Relaxed surfaces of SrB4S7 (Pmn21)

Miller indices refer to the conventional cell with roughly a = 13.3 Å, b = 5.5 Å, c = 5.3 Å. A slab's termination, or an adsorbate's site, needn't be the most stable one. Unless it was free, the lattice is the bulk crystal's, which may come from another functional.

A (010) slab (16 B, 28 S and 4 Sr atoms), relaxed in r2SCAN with the first 24 atoms held:
48
Lattice="5.3215 0 0 0 13.2273 0 0 0 24.679" pbc="T T F"
S 2.662 1.656 10.482
B 0.502 4.984 10.53
B 0.502 8.243 10.53
S 2.662 11.571 10.482
S 2.41 4.948 10.761
S 2.41 8.28 10.761
Sr 0.008 0 11.283
S 5.19 6.614 11.332
B 3.061 3.28 11.372
B 3.061 9.947 11.372
S 5.069 3.45 11.468
S 5.069 9.777 11.468
S 2.408 3.164 13.211
S 2.408 10.064 13.211
S 2.529 0 13.347
B 0.4 3.334 13.307
B 0.4 9.894 13.307
Sr 2.669 6.614 13.396
S 5.071 1.666 13.918
S 5.071 11.561 13.918
B 3.162 1.63 14.149
B 3.162 11.598 14.149
S 0.002 4.957 14.197
S 0.002 8.27 14.197
S 2.33 3.185 7.705
S 2.33 10.042 7.705
S 2.497 0 7.809
B 0.594 3.193 8.21
B 0.594 10.034 8.21
S 5.025 1.66 8.267
Sr 2.745 6.614 8.346
S 5.025 11.568 8.267
B 3.126 1.641 8.591
S 0.006 4.923 8.646
S 0.006 8.304 8.646
B 3.126 11.587 8.591
S 2.666 1.691 16.033
S 2.666 11.537 16.033
B 0.465 4.973 16.088
B 0.465 8.254 16.088
Sr 0.085 0 16.332
S 2.364 4.954 16.412
S 2.364 8.273 16.412
B 3.255 3.421 16.469
B 3.255 9.807 16.469
S 5.158 6.614 16.87
S 4.99 3.429 16.974
S 4.99 9.799 16.974

A (110) slab (24 B, 42 S and 6 Sr atoms), relaxed in r2SCAN:
72
Lattice="5.3215 0 0 0 14.3296 0 0 0 30.2732" pbc="T T F"
S 2.793 9.92 7.554
Sr 0.11 11.506 8.147
S 2.348 1.124 8.347
S 5.23 3.068 8.596
B 0.625 1.406 8.822
B 2.908 8.903 9.045
S 2.376 7.045 9.068
S 5.066 8.662 9.369
S 5.024 14.288 9.427
B 0.649 7.013 9.5
S 2.584 12.576 9.667
B 3.119 0.125 9.765
B 0.529 3.87 10.198
S 5.046 5.658 10.18
S 2.392 3.989 10.519
S 2.394 9.601 10.82
B 0.413 9.509 11.014
S 5.068 11.268 11.019
B 3.143 11.388 11.085
S 2.7 0.808 11.516
B 3.038 2.669 11.707
S 5.057 2.876 11.72
Sr 2.727 6.493 12.357
S 0.016 8.316 12.425
S 2.632 12.09 12.786
Sr 0.001 13.974 12.864
S 2.401 3.256 13.464
B 0.398 3.448 13.461
S 0.015 5.297 13.646
B 0.489 9.021 14.136
B 3.04 10.934 14.234
S 2.397 9.157 14.331
S 5.05 10.8 14.392
S 5.062 2.158 14.684
S 2.519 0.395 14.779
B 3.152 2.2 14.916
B 0.492 6.024 15.358
S 5.18 7.83 15.495
S 2.402 6.067 15.589
S 2.389 11.754 15.881
S 5.057 13.397 15.942
B 0.379 11.62 16.039
B 3.15 13.533 16.137
S 2.676 2.928 16.627
B 3.059 4.776 16.812
S 5.062 4.969 16.809
Sr 2.661 8.58 17.409
S 5.293 10.464 17.488
S 2.677 14.239 17.848
Sr 0.066 1.732 17.916
S 2.396 5.349 18.553
B 0.377 5.556 18.566
S 0.04 7.417 18.757
B 0.482 11.166 19.188
S 2.408 11.286 19.255
B 3.074 13.045 19.259
S 5.055 12.953 19.453
S 5.053 4.236 19.754
S 2.385 2.566 20.093
B 3.19 4.355 20.075
B 0.458 8.1 20.509
S 5.244 9.978 20.607
B 3.309 1.212 20.773
S 2.364 8.266 20.846
S 2.405 13.892 20.904
S 5.037 1.179 21.205
B 0.248 13.651 21.229
B 3.285 6.819 21.451
S 2.57 5.156 21.677
S 5.009 7.1 21.926
Sr 2.77 11.048 22.126
S 0.133 12.634 22.72

A (101) slab (24 B, 42 S and 6 Sr atoms), relaxed in r2SCAN with the first 24 atoms held:
72
Lattice="5.5112 0 0 0 14.2577 0 0 0 29.3486" pbc="T T F"
Sr 1.057 5.14 12.637
Sr 4.454 12.268 12.637
S 3.933 6.782 13.018
S 1.578 13.911 13.018
S 4.639 1.309 13.683
S 0.872 8.437 13.683
B 0.967 0.957 14.245
B 4.544 8.086 14.245
S 1.857 2.613 14.481
S 3.654 9.741 14.481
B 3.702 2.451 14.955
S 4.504 4.199 14.976
B 1.81 9.579 14.955
S 1.007 11.328 14.976
S 1.857 5.685 15.717
S 3.654 12.814 15.717
S 0.872 0.05 16.044
S 4.639 7.179 16.044
B 3.702 5.474 16.171
B 1.81 12.603 16.171
S 3.933 1.705 16.712
B 0.967 7.043 16.693
S 1.578 8.833 16.712
B 4.544 14.172 16.693
S 1.707 2.024 7.51
S 3.805 9.153 7.51
Sr 4.539 0.817 8.157
Sr 0.973 7.946 8.157
S 4.801 3.741 8.314
S 0.711 10.87 8.314
B 1.137 3.431 8.452
B 4.374 10.56 8.452
S 2.031 4.823 9.253
S 3.48 11.951 9.253
B 3.881 4.579 9.78
B 1.631 11.708 9.78
S 4.598 6.356 9.985
S 0.913 13.485 9.985
S 3.57 0.609 10.867
S 1.941 7.738 10.867
S 0.805 2.1 11.082
S 4.706 9.229 11.082
B 1.699 0.444 11.256
B 3.812 7.573 11.256
S 3.931 3.799 11.619
S 1.58 10.928 11.619
B 4.551 1.997 11.694
B 0.96 9.126 11.694
Sr 1.024 3.14 17.308
Sr 4.487 10.269 17.308
S 3.928 4.81 17.992
S 1.583 11.939 17.992
S 0.857 6.478 18.643
S 4.655 13.607 18.643
B 4.508 6.195 19.132
B 1.003 13.323 19.132
S 1.871 0.681 19.36
S 3.64 7.809 19.36
B 3.651 0.443 19.928
B 1.861 7.572 19.928
S 4.585 2.141 20.138
S 0.927 9.27 20.138
B 3.68 3.55 20.699
B 1.831 10.678 20.699
S 1.875 3.428 21.027
S 4.669 5.144 20.992
S 3.636 10.557 21.027
S 0.842 12.273 20.992
B 1.055 5.029 21.129
B 4.456 12.158 21.129
S 1.775 6.613 21.598
S 3.736 13.742 21.598

A (011) slab (24 B, 42 S and 6 Sr atoms), relaxed in r2SCAN with the first 26 atoms held:
72
Lattice="7.661 0 0 0 13.2273 0 0 0 27.0195" pbc="T T F"
S 2.664 0 11.528
Sr 2.603 6.614 11.663
B 6.011 4.984 11.941
B 6.011 8.243 11.941
S 7.028 6.614 12.043
Sr 6.895 0 12.109
S 7.209 3.45 12.05
S 7.209 9.777 12.05
B 2.802 1.63 12.541
B 2.802 11.598 12.541
S 4.476 1.656 13.462
S 4.852 4.948 13.475
S 4.852 8.28 13.475
S 4.476 11.571 13.462
S 1.31 1.666 13.753
B 0.418 3.334 13.797
B 0.418 9.894 13.797
S 1.31 11.561 13.753
S 1.335 4.957 14.128
S 1.335 8.27 14.128
B 4.839 3.28 14.367
B 4.839 9.947 14.367
S 6.615 3.164 15.175
S 6.615 10.064 15.175
S 6.629 0 15.356
Sr 6.567 6.614 15.491
S 6.485 0 7.709
S 2.89 6.614 7.697
S 3.366 3.58 8.162
S 3.366 9.648 8.162
B 2.32 5.06 8.509
B 2.32 8.167 8.509
Sr 2.874 0 8.628
B 6.523 1.371 8.994
B 6.523 11.857 8.994
S 0.537 1.893 9.372
S 0.537 11.334 9.372
S 0.898 5.038 9.608
S 0.898 8.189 9.608
S 4.987 1.659 9.906
B 4.112 3.413 9.928
B 4.112 9.814 9.928
S 4.987 11.568 9.906
S 5.099 4.957 10.247
S 5.099 8.27 10.247
B 0.896 3.385 10.583
B 0.896 9.842 10.583
S 2.661 3.173 11.334
S 2.661 10.055 11.334
B 2.368 4.996 15.729
B 2.368 8.231 15.729
S 3.548 3.461 15.84
S 3.39 6.614 15.767
S 3.548 9.766 15.84
Sr 3.237 0 16.128
B 6.744 1.627 16.411
B 6.744 11.6 16.411
S 1.149 4.933 17.23
S 1.149 8.295 17.23
S 0.756 1.67 17.414
S 0.756 11.558 17.414
S 5.269 1.693 17.608
S 5.269 11.534 17.608
B 4.492 3.447 17.654
B 4.492 9.78 17.654
B 1.539 3.224 17.83
B 1.539 10.003 17.83
S 5.527 4.898 18.015
S 5.527 8.33 18.015
Sr 3.345 6.614 18.742
S 2.992 3.118 18.935
S 2.992 10.109 18.935
